Relaxed structures from a DFT study of Mg on Ga's site at the As core of the perfect 60° dislocation in GaAs (F-43m)

They can include metastable forms and reference structures, such as a clean host or a free molecule. Learned potentials proposed many of the starting structures, and made any amorphous part.

The defect in the dipole's cell (As288Ga287Mg, charge -1), relaxed in r2SCAN:
576
Lattice="18.9511 -19.7375 -0.8986 22.6495 19.7375 0.508 0 0 16.0337" pbc="T T T"
As 24.808 -0.423 -0.21
As 23.005 -3.697 0.023
Ga 18.328 -2.869 0.019
Ga 25.314 -2.859 0.022
Ga 23.174 -6.159 0.15
As 16.09 -3.743 0.109
As 20.668 -16.86 0.182
Ga 16.131 -16.041 0.248
Ga 23.05 -16.038 0.167
As 23.198 -13.563 0.222
As 25.604 -10.259 0.238
Ga 20.925 -9.445 0.22
As 20.867 -6.983 0.168
As 27.955 -6.902 0.218
Ga 16.259 -6.188 0.228
As 30.341 -3.423 0.189
As 16.283 -13.587 0.308
Ga 18.582 -12.738 0.254
Ga 25.554 -12.747 0.256
As 18.622 -10.28 0.261
Ga 27.949 -9.416 0.288
Ga 30.3 -5.97 0.29
Ga 14.066 -9.491 0.368
As 14.007 -7.067 0.37
Ga 11.654 -3.056 0.427
As 11.781 -10.294 0.483
Ga 32.882 -2.735 0.496
As 11.171 -0.695 0.485
Ga 9.47 -6.389 0.599
As 40.47 -0.436 0.629
As 7.158 -7.059 0.705
As 9.475 -4.011 0.717
As 33.528 -0.319 0.714
Ga 35.932 0.435 0.665
Ga 5.17 -2.852 0.85
As 36.475 2.858 0.818
Ga 34.441 7.033 0.941
As 5.729 -0.439 1.043
Ga 1.25 0.438 0.991
Ga 32.135 3.956 0.998
As 32.129 6.349 1.049
Ga 8.145 0.338 1.107
As 8.824 2.755 1.149
Ga 29.81 10.271 1.15
As 29.898 3.106 1.156
Ga 27.559 7.073 1.244
Ga 11.343 3.468 1.314
As 11.315 6.02 1.278
As 13.658 9.46 1.293
As 27.518 9.493 1.253
Ga 22.974 10.284 1.349
Ga 25.331 13.592 1.326
Ga 25.445 3.742 1.418
As 18.405 6.16 1.428
As 25.31 6.188 1.356
Ga 13.648 6.942 1.355
Ga 20.711 6.988 1.415
As 20.67 9.448 1.381
Ga 16.004 10.283 1.36
As 23.03 12.74 1.372
As 16.069 12.767 1.358
Ga 18.429 13.563 1.392
As 18.638 16.024 1.445
As 25.507 16.043 1.399
Ga 21.013 16.868 1.442
As 16.248 2.847 1.506
As 23.207 2.865 1.521
Ga 18.551 3.696 1.52
As 14.437 -0.524 1.66
Ga 16.67 0.402 1.729
As 21.345 -0.432 1.785
As 28.266 -0.35 1.789
Ga 23.606 0.425 1.755
As 19.51 -3.708 2.042
Ga 21.788 -2.871 2.002
Ga 30.28 0.883 2.039
As 26.598 -3.644 2.067
Ga 14.932 -2.919 2.104
Ga 28.95 -2.756 2.13
As 17.214 -16.885 2.237
Ga 19.547 -16.025 2.195
As 19.713 -13.564 2.248
Ga 22.041 -12.733 2.226
As 22.09 -10.265 2.224
Ga 24.417 -9.439 2.229
As 17.414 -7.007 2.231
As 24.381 -6.964 2.169
Ga 19.693 -6.164 2.166
Ga 26.71 -6.12 2.196
Ga 15.185 -12.746 2.326
As 29.117 -10.304 2.309
Ga 17.481 -9.457 2.27
As 31.477 -6.875 2.321
As 15.204 -10.312 2.35
Ga 12.872 -6.301 2.401
As 12.766 -3.892 2.391
Ga 10.638 -9.549 2.517
Ga 33.857 -6.113 2.458
As 34.028 -3.635 2.503
As 10.614 -7.151 2.569
Ga 36.463 -2.862 2.557
Ga 39.38 0.416 2.644
Ga 6.071 -6.212 2.732
As 37.002 -0.435 2.655
As 6.164 -3.779 2.825
Ga 8.467 -3.101 2.757
Ga 32.579 0.712 2.756
Ga 35.467 3.769 2.841
As 35.544 6.192 2.916
As 2.272 -0.414 3.018
Ga 4.635 0.447 3.025
As 33.174 3.071 2.968
As 9.083 -0.741 3.121
As 5.205 2.869 3.09
Ga 7.645 3.637 3.135
Ga 30.992 7.099 3.078
As 30.962 9.502 3.129
Ga 28.763 3.897 3.175
As 7.756 6.126 3.169
As 28.712 6.307 3.23
Ga 10.134 6.907 3.257
As 24.11 9.456 3.345
Ga 12.486 10.337 3.276
Ga 26.391 10.304 3.272
As 26.423 12.741 3.313
As 12.659 2.711 3.366
As 26.595 2.912 3.425
As 14.872 6.129 3.383
As 21.878 6.161 3.423
Ga 17.202 6.971 3.418
Ga 24.158 7.006 3.365
As 17.178 9.446 3.373
Ga 19.506 10.266 3.385
As 19.571 12.73 3.395
Ga 21.897 13.566 3.384
As 22.096 16.023 3.444
Ga 24.425 16.892 3.413
As 19.758 2.863 3.548
Ga 14.978 3.646 3.468
Ga 22.035 3.705 3.51
Ga 13.137 0.257 3.556
Ga 27.038 0.496 3.744
As 17.872 -0.438 3.781
As 24.808 -0.425 3.798
Ga 20.14 0.418 3.756
As 23.004 -3.698 4.034
Ga 18.334 -2.872 4.03
Ga 25.314 -2.862 4.031
As 16.098 -3.744 4.122
As 20.645 -16.856 4.199
Ga 23.015 -16.014 4.192
As 23.186 -13.549 4.235
As 25.601 -10.261 4.242
Ga 20.924 -9.449 4.228
As 20.865 -6.986 4.178
As 27.955 -6.909 4.223
Ga 16.265 -6.192 4.24
Ga 23.173 -6.16 4.157
As 30.344 -3.428 4.194
Ga 16.134 -16.04 4.257
As 16.281 -13.585 4.32
Ga 18.582 -12.74 4.262
Ga 25.546 -12.748 4.261
As 18.62 -10.281 4.27
Ga 27.948 -9.424 4.291
Ga 30.299 -5.974 4.296
Ga 14.078 -9.523 4.374
As 14.027 -7.105 4.371
Ga 11.649 -3.066 4.398
As 11.796 -10.335 4.483
Ga 32.884 -2.733 4.504
As 11.141 -0.698 4.49
Ga 9.467 -6.413 4.596
As 7.153 -7.073 4.708
As 9.472 -4.028 4.704
As 40.436 -0.436 4.65
As 33.533 -0.317 4.72
Ga 35.938 0.439 4.67
Ga 5.148 -2.866 4.843
As 36.476 2.864 4.827
Ga 34.448 7.001 4.945
As 5.67 -0.444 5.043
Ga 8.068 0.338 5.02
Ga 1.195 0.447 5.028
Ga 32.135 3.948 5.005
As 32.13 6.338 5.056
As 8.794 2.737 5.153
As 29.898 3.097 5.162
Ga 29.809 10.256 5.155
Ga 11.322 3.453 5.313
As 11.308 6.006 5.287
Ga 27.557 7.066 5.251
As 13.654 9.453 5.3
As 27.515 9.486 5.259
Ga 25.321 13.583 5.332
Ga 25.444 3.738 5.424
As 18.398 6.151 5.436
As 25.308 6.183 5.363
Ga 13.644 6.933 5.362
Ga 20.705 6.981 5.423
As 20.664 9.442 5.389
Ga 15.999 10.277 5.369
Ga 22.967 10.278 5.356
As 23.021 12.735 5.379
As 16.064 12.763 5.367
Ga 18.423 13.559 5.403
As 25.488 16.036 5.402
As 16.239 2.839 5.516
As 23.205 2.861 5.527
Ga 18.548 3.687 5.53
As 18.627 16.022 5.458
Ga 20.996 16.866 5.461
As 14.382 -0.531 5.715
Ga 16.642 0.394 5.745
As 21.346 -0.435 5.792
As 28.267 -0.355 5.797
Ga 23.606 0.422 5.763
Ga 21.787 -2.875 6.014
Ga 30.284 0.874 6.043
As 19.507 -3.71 6.057
As 26.6 -3.646 6.075
Ga 14.945 -2.924 6.118
Ga 28.953 -2.761 6.134
Ga 19.542 -16.021 6.217
Ga 22.038 -12.729 6.244
As 22.089 -10.263 6.236
Ga 24.417 -9.436 6.234
As 17.412 -7.009 6.246
As 24.381 -6.963 6.175
Ga 19.692 -6.166 6.178
Ga 26.711 -6.123 6.201
As 17.21 -16.884 6.252
As 19.71 -13.561 6.261
Ga 15.183 -12.745 6.343
As 29.116 -10.305 6.315
Ga 17.48 -9.46 6.283
As 31.477 -6.877 6.329
As 12.794 -3.943 6.334
As 15.2 -10.309 6.376
Ga 12.884 -6.352 6.388
Ga 10.646 -9.599 6.506
As 10.63 -7.21 6.539
Ga 33.856 -6.114 6.467
As 34.027 -3.635 6.512
Ga 36.459 -2.862 6.571
Ga 6.054 -6.247 6.733
Ga 8.402 -3.184 6.723
As 36.993 -0.433 6.669
Ga 39.366 0.419 6.668
As 6.107 -3.815 6.823
Ga 32.581 0.712 6.764
Ga 35.466 3.771 6.856
As 35.542 6.195 6.938
As 2.26 -0.412 7.031
Ga 4.619 0.458 7.041
As 33.173 3.072 6.978
As 8.833 -0.778 7.078
As 5.187 2.877 7.098
Ga 7.619 3.643 7.138
Ga 30.99 7.086 7.084
As 30.96 9.486 7.134
Ga 28.762 3.89 7.182
As 7.751 6.13 7.173
As 28.709 6.298 7.237
Ga 10.13 6.907 7.263
Ga 12.486 10.335 7.284
Ga 26.382 10.29 7.278
As 26.406 12.725 7.32
As 12.643 2.738 7.397
As 26.593 2.909 7.433
As 14.87 6.129 7.393
As 21.876 6.157 7.431
Ga 17.203 6.97 7.428
Ga 24.156 7 7.371
As 17.177 9.445 7.381
As 24.103 9.448 7.352
Ga 19.506 10.265 7.394
As 19.571 12.73 7.404
Ga 21.898 13.565 7.395
Ga 24.428 16.891 7.427
Ga 14.992 3.648 7.487
Ga 22.037 3.702 7.517
As 22.097 16.023 7.455
As 19.761 2.86 7.555
Ga 13.207 0.344 7.679
As 17.87 -0.439 7.786
As 24.81 -0.428 7.805
Ga 20.142 0.415 7.76
Ga 27.039 0.493 7.75
As 23.007 -3.701 8.042
Ga 18.328 -2.873 8.045
Ga 25.317 -2.864 8.039
As 16.086 -3.745 8.14
As 20.654 -16.855 8.215
Ga 23.032 -16.022 8.228
As 23.19 -13.553 8.249
As 25.601 -10.251 8.247
Ga 20.925 -9.448 8.24
As 20.868 -6.986 8.187
As 27.955 -6.904 8.23
Ga 23.176 -6.162 8.167
As 30.342 -3.426 8.204
As 11.019 -0.891 8.169
Ga 16.13 -16.041 8.271
As 16.281 -13.587 8.333
Ga 18.581 -12.74 8.275
Ga 25.545 -12.735 8.268
As 18.621 -10.282 8.281
Ga 27.95 -9.417 8.297
Ga 16.257 -6.194 8.252
Ga 30.301 -5.973 8.302
Ga 11.638 -3.263 8.334
Ga 14.066 -9.501 8.396
As 14.006 -7.075 8.406
As 11.782 -10.308 8.515
Ga 32.883 -2.735 8.512
Ga 9.469 -6.551 8.564
As 9.463 -4.188 8.601
As 7.138 -7.108 8.707
As 40.443 -0.434 8.664
As 33.528 -0.318 8.732
Ga 35.932 0.437 8.685
As 36.473 2.861 8.84
Ga 5.158 -2.87 8.859
Ga 32.135 3.953 9.016
Ga 34.444 7.022 8.967
As 5.633 -0.431 9.066
Ga 1.207 0.448 9.053
Ga 7.969 0.428 9.054
As 32.129 6.344 9.068
As 8.78 2.783 9.164
As 29.897 3.105 9.173
Ga 29.796 10.228 9.161
As 11.307 6.029 9.302
Ga 27.553 7.054 9.259
As 13.658 9.459 9.308
As 27.504 9.47 9.266
Ga 25.327 13.587 9.343
Ga 11.341 3.491 9.364
Ga 25.443 3.734 9.433
As 18.406 6.157 9.444
As 25.304 6.178 9.372
Ga 13.651 6.943 9.377
Ga 20.712 6.985 9.431
As 20.669 9.446 9.398
Ga 16.004 10.282 9.378
Ga 22.973 10.281 9.366
As 23.026 12.738 9.389
As 16.067 12.767 9.376
Ga 18.427 13.562 9.413
As 25.495 16.04 9.418
As 16.255 2.849 9.528
As 23.205 2.859 9.536
Ga 18.562 3.694 9.538
As 18.632 16.024 9.468
Ga 21.002 16.868 9.474
As 14.389 -0.515 9.743
Ga 16.653 0.404 9.746
As 21.35 -0.436 9.795
As 28.267 -0.352 9.805
Ga 23.61 0.421 9.768
Ga 21.789 -2.875 10.02
As 19.51 -3.711 10.063
As 26.6 -3.645 10.084
Ga 14.906 -2.933 10.123
Ga 28.952 -2.757 10.144
Ga 30.281 0.882 10.052
Ga 19.544 -16.022 10.23
As 22.092 -10.262 10.246
Ga 24.42 -9.439 10.248
As 24.384 -6.965 10.186
Ga 19.693 -6.167 10.185
Ga 26.713 -6.121 10.211
As 17.211 -16.884 10.262
As 19.714 -13.561 10.271
Ga 22.042 -12.728 10.255
As 29.12 -10.284 10.323
Ga 17.48 -9.46 10.291
As 17.413 -7.01 10.252
As 31.479 -6.868 10.337
As 9.668 -0.934 10.286
Ga 15.182 -12.742 10.351
As 15.2 -10.306 10.383
Ga 12.852 -6.282 10.421
As 12.716 -3.856 10.412
Ga 10.635 -9.544 10.548
Ga 33.859 -6.109 10.476
As 34.027 -3.631 10.522
As 10.598 -7.142 10.599
Ga 8.578 -3.196 10.611
Ga 36.461 -2.86 10.581
Ga 6.093 -6.199 10.732
As 36.994 -0.433 10.68
Ga 39.37 0.419 10.68
As 6.228 -3.758 10.803
Ga 32.577 0.713 10.775
Ga 35.464 3.772 10.865
As 35.542 6.196 10.948
As 2.282 -0.409 11.048
As 33.172 3.073 10.988
Ga 4.658 0.431 11.123
As 5.226 2.868 11.124
Ga 30.992 7.1 11.098
As 30.96 9.502 11.149
Ga 7.668 3.691 11.193
Ga 28.763 3.898 11.194
As 7.756 6.168 11.178
As 28.712 6.307 11.249
Ga 10.138 6.937 11.281
Ga 12.492 10.348 11.292
Ga 26.399 10.309 11.286
As 26.441 12.749 11.322
As 12.684 2.778 11.415
As 26.595 2.913 11.443
As 14.888 6.151 11.403
As 21.883 6.165 11.44
Ga 17.216 6.984 11.435
Ga 24.162 7.01 11.381
As 17.187 9.457 11.39
As 24.116 9.461 11.361
Ga 19.514 10.273 11.403
As 19.579 12.736 11.413
Ga 21.906 13.57 11.405
Ga 24.439 16.896 11.445
Ga 15.012 3.673 11.494
Ga 22.042 3.708 11.527
As 22.108 16.027 11.466
As 19.765 2.866 11.567
Ga 13.169 0.349 11.677
As 17.885 -0.435 11.783
As 24.811 -0.425 11.814
Ga 20.151 0.42 11.76
Ga 27.04 0.497 11.76
Ga 18.324 -2.871 12.043
Ga 25.317 -2.861 12.048
As 16.083 -3.746 12.134
As 23.007 -3.699 12.051
As 20.659 -16.857 12.222
Ga 23.039 -16.02 12.224
Ga 20.926 -9.446 12.248
As 20.868 -6.985 12.196
As 27.956 -6.901 12.241
Ga 23.176 -6.161 12.176
As 30.342 -3.423 12.213
Ga 16.13 -16.039 12.279
As 16.282 -13.584 12.34
As 23.196 -13.551 12.258
Ga 18.582 -12.738 12.283
Ga 25.554 -12.741 12.291
As 18.623 -10.281 12.288
As 25.605 -10.254 12.264
Ga 27.951 -9.414 12.312
Ga 16.257 -6.193 12.255
Ga 30.301 -5.969 12.314
As 11.026 -0.659 12.27
Ga 14.065 -9.493 12.398
As 14.003 -7.067 12.402
As 11.784 -10.306 12.523
Ga 11.604 -3.044 12.455
Ga 32.881 -2.732 12.522
Ga 9.448 -6.336 12.615
As 7.152 -7.046 12.727
As 9.411 -3.93 12.734
As 40.451 -0.435 12.674
As 33.526 -0.316 12.741
Ga 35.931 0.439 12.694
Ga 5.214 -2.844 12.844
As 36.473 2.863 12.848
As 5.913 -0.5 12.974
Mg 8.541 0.35 12.974
Ga 32.134 3.954 13.025
Ga 34.442 7.024 12.974
Ga 1.219 0.442 13.063
As 32.129 6.346 13.078
As 8.934 2.878 13.15
As 29.897 3.105 13.182
Ga 29.812 10.279 13.173
Ga 11.359 3.587 13.347
As 11.348 6.096 13.31
Ga 27.561 7.077 13.269
As 13.671 9.486 13.319
As 27.521 9.498 13.277
Ga 25.345 13.591 13.345
Ga 25.447 3.744 13.442
As 25.312 6.191 13.381
Ga 13.675 6.981 13.384
Ga 20.716 6.992 13.441
As 20.675 9.451 13.406
Ga 16.015 10.296 13.387
Ga 22.979 10.287 13.374
As 23.04 12.742 13.394
As 16.074 12.777 13.385
Ga 18.433 13.567 13.421
As 25.546 16.037 13.407
As 16.261 2.859 13.538
As 23.209 2.866 13.546
Ga 18.564 3.703 13.549
As 18.41 6.165 13.454
As 18.636 16.027 13.476
Ga 21.007 16.869 13.482
As 14.451 -0.507 13.695
Ga 16.686 0.418 13.748
As 21.35 -0.431 13.804
As 28.265 -0.35 13.816
Ga 23.61 0.426 13.777
Ga 21.786 -2.871 14.026
As 19.506 -3.707 14.066
As 26.6 -3.643 14.094
Ga 14.926 -2.919 14.122
Ga 30.28 0.882 14.066
Ga 19.545 -16.02 14.23
As 24.384 -6.963 14.196
Ga 19.691 -6.164 14.191
Ga 26.712 -6.119 14.222
Ga 28.952 -2.756 14.154
As 17.213 -16.885 14.266
As 19.715 -13.56 14.277
Ga 22.043 -12.728 14.26
As 22.092 -10.261 14.254
As 29.12 -10.285 14.338
Ga 17.48 -9.457 14.297
Ga 24.42 -9.437 14.258
As 17.412 -7.008 14.257
As 31.479 -6.867 14.347
Ga 15.181 -12.738 14.356
As 15.199 -10.301 14.385
Ga 12.861 -6.273 14.419
As 12.746 -3.853 14.418
Ga 10.631 -9.518 14.537
Ga 33.859 -6.109 14.485
As 34.027 -3.632 14.529
As 10.6 -7.112 14.584
Ga 36.46 -2.861 14.587
As 36.995 -0.434 14.685
Ga 39.369 0.418 14.683
Ga 6.078 -6.194 14.763
Ga 8.454 -3.017 14.842
Ga 32.577 0.713 14.785
As 6.167 -3.762 14.852
Ga 35.464 3.774 14.872
As 2.365 -0.417 15.021
Ga 4.795 0.402 14.98
As 33.172 3.073 14.996
As 35.542 6.198 14.954
As 5.258 2.854 15.095
Ga 7.702 3.647 15.141
Ga 30.993 7.109 15.104
As 9.131 -0.688 15.21
Ga 28.764 3.903 15.201
As 7.769 6.139 15.199
As 30.962 9.514 15.155
As 28.714 6.313 15.256
Ga 10.14 6.934 15.292
Ga 12.491 10.348 15.305
Ga 26.396 10.312 15.299
As 26.432 12.748 15.34
As 12.662 2.74 15.382
As 14.883 6.142 15.41
As 21.883 6.166 15.449
Ga 17.21 6.981 15.445
Ga 24.162 7.011 15.39
As 17.186 9.456 15.399
As 24.115 9.461 15.371
Ga 19.514 10.273 15.411
As 19.583 12.737 15.42
Ga 21.912 13.572 15.408
Ga 24.471 16.898 15.427
As 26.595 2.917 15.451
Ga 14.981 3.656 15.497
Ga 22.041 3.71 15.537
As 22.128 16.028 15.464
Ga 13.143 0.274 15.58
As 19.766 2.867 15.576
As 17.888 -0.433 15.797
Ga 20.152 0.421 15.774
Ga 27.037 0.501 15.77
